Relaxed surfaces of La7Te6Pt2Rh2K (P-3m1)

Miller indices refer to the conventional cell with roughly a = 4.4 Å, c = 32.4 Å. A slab's termination, or an adsorbate's site, needn't be the most stable one. Unless it was free, the lattice is the bulk crystal's, which may come from another functional.

A (11-25) slab (5 K, 35 La, 10 Pt, 10 Rh and 30 Te atoms), relaxed in r2SCAN+rVV10 with the first 36 atoms held:
90
Lattice="7.6611 0 0 3.8305 34.2841 0 0 0 25.9561" pbc="T T F"
La 7.661 30.718 11.017
Te 3.831 24.447 11.217
Te 1.277 10.999 11.307
La 5.107 17.983 11.35
La 2.554 4.73 11.507
Te 10.215 32.561 11.645
La 6.384 26.324 11.856
Pt 7.661 19.91 12.007
Rh 2.554 19.958 12.023
Rh 5.107 6.48 12.103
Pt 7.661 6.528 12.12
K 3.831 13.219 12.063
La 1.277 0.114 12.271
Te 8.938 28.16 12.482
La 5.107 21.708 12.62
La 2.554 8.455 12.777
Te 6.384 15.439 12.82
Te 3.831 1.99 12.91
La 3.831 30.004 13.11
Te 7.661 23.734 13.31
Te 5.107 10.286 13.4
La 8.938 17.269 13.444
La 6.384 4.017 13.601
Te 6.384 31.848 13.738
La 10.215 25.611 13.949
Pt 3.831 19.196 14.1
Rh 6.384 19.245 14.117
Rh 1.277 5.767 14.197
Pt 3.831 5.815 14.213
K 7.661 12.506 14.157
La 8.938 33.684 14.364
Te 5.107 27.447 14.575
La 8.938 20.995 14.713
La 6.384 7.742 14.87
Te 2.554 14.725 14.913
Te 7.661 1.277 15.004
K 4.287 15.128 7.808
Rh 3.342 22.014 7.882
Pt 8.444 21.361 8.138
Pt 7.748 8.137 8.211
Rh 5.187 8.084 8.308
Te 6.206 17.974 8.34
La 5.461 22.617 8.298
Te 9.041 29.676 8.26
La 1.373 1.494 8.375
Te 3.835 3.354 8.632
La 2.574 9.635 8.663
Te 4.908 11.874 8.808
Te 7.637 25.209 9.109
La 3.799 31.45 9.059
La 9.141 18.926 9.251
La 6.213 5.664 9.427
Te 6.491 33.203 9.362
Rh 6.455 20.395 9.783
La 10.075 27.088 9.79
K 7.599 13.929 9.91
Pt 3.886 20.582 10.039
Rh 1.328 7.163 10.128
La 5.078 0.838 10.221
Pt 3.745 7.294 10.172
Te 5.116 28.867 10.267
La 6.293 9.371 10.463
La 9.01 22.478 10.522
Te 2.518 16.126 10.566
Te 7.62 2.76 10.784
La 5.136 16.758 15.341
La 7.656 29.276 15.277
Te 3.895 22.94 15.431
La 2.493 3.282 15.555
Te 1.235 9.607 15.708
La 6.429 24.887 16.018
Te 10.194 31.137 15.967
Pt 7.748 18.417 16.179
K 3.841 11.618 16.307
Rh 2.697 18.503 16.279
Rh 5.114 4.923 16.374
Pt 7.873 4.98 16.402
La 5.222 32.878 16.4
La 5.484 20.146 16.645
La 2.388 6.862 16.755
Te 8.846 26.794 16.886
Te 3.769 0.601 17.125
La 3.867 28.552 17.171
La 5.99 3.009 17.427
La 1.994 16.712 17.589
Te 7.718 22.409 17.631
Te 5.367 7.214 17.874
La 10.194 24.247 17.858
Te 6.27 30.349 18.005
Te 6.364 17.045 18.253

A (11-21) slab (5 K, 35 La, 10 Pt, 10 Rh and 30 Te atoms), relaxed in r2SCAN+rVV10 with the first 34 atoms held:
90
Lattice="7.6611 0 0 3.8305 32.5271 0 0 0 26.5398" pbc="T T F"
Te 6.384 18.378 11.289
La 8.938 20.307 11.421
Pt 3.831 22.338 11.559
Rh 6.384 22.389 11.562
La 8.938 24.234 11.688
Te 3.831 26.369 11.834
La 6.384 28.347 11.969
Te 8.938 30.283 12.1
La 3.831 32.226 12.233
Te 2.554 1.643 12.365
La 5.107 3.578 12.497
Te 7.661 5.556 12.632
La 2.554 7.692 12.778
Rh 5.107 9.536 12.903
Pt 7.661 9.587 12.907
La 2.554 11.618 13.045
Te 5.107 13.548 13.177
K 7.661 15.888 13.336
Te 2.554 18.227 13.496
La 5.107 20.157 13.627
Pt 7.661 22.188 13.765
Rh 10.215 22.239 13.769
La 5.107 24.083 13.895
Te 7.661 26.219 14.04
La 10.215 28.197 14.175
Te 5.107 30.133 14.307
La 7.661 32.076 14.439
Te 6.384 1.492 14.572
La 1.277 3.428 14.704
Te 3.831 5.406 14.838
La 6.384 7.542 14.984
Rh 1.277 9.386 15.11
Pt 3.831 9.437 15.113
La 6.384 11.468 15.252
Te 2.529 1.892 7.761
La 0.047 0.048 8.122
Te 7.477 5.755 8.1
La 5.046 3.8 8.317
Rh 4.249 9.956 8.337
Te 5.104 13.825 8.423
La 2.679 11.799 8.539
Te 9.855 19.28 8.456
Pt 6.946 9.848 8.595
La 2.077 8.175 8.681
K 7.673 16.228 8.744
La 5.138 20.499 9.218
Rh 3.084 21.784 9.159
Pt 8.128 22.441 9.59
Te 7.696 26.589 9.558
Te 5.163 30.304 9.719
La 5.431 24.144 9.852
La 10.133 28.523 9.924
La 7.611 32.4 10.018
Te 6.334 1.772 10.23
La 1.188 3.692 10.182
Te 3.721 5.7 10.371
La 6.25 7.943 10.502
Rh 8.793 9.668 10.553
La 6.249 11.814 10.6
Te 8.927 13.618 10.822
Pt 3.737 9.79 10.873
K 3.815 16.022 10.916
Te 9.022 13.303 15.521
Te 6.404 18.174 15.842
Pt 3.929 21.977 15.792
K 3.895 15.699 15.854
La 9.084 19.963 16.069
Rh 6.53 22.097 16.127
La 9.067 23.827 16.161
Te 3.927 26.069 16.313
La 6.466 28.082 16.467
Te 8.929 30.119 16.615
La 3.984 31.828 16.611
La 5.082 3.282 16.692
Te 2.592 1.36 16.913
La 2.188 7.602 16.922
Te 7.586 5.11 17.113
Pt 7.097 9.231 17.066
La 2.796 11.17 17.498
Rh 4.393 9.216 17.584
Te 5.313 12.955 17.871
K 7.699 15.57 17.924
La 5.559 23.598 17.995
La 5.015 19.978 18.131
Pt 8.383 21.925 18.066
Te 2.563 18.008 18.276
Rh 3.421 21.821 18.33
La 10.224 27.97 18.364
Te 7.807 25.993 18.55
Te 5.045 29.796 18.808
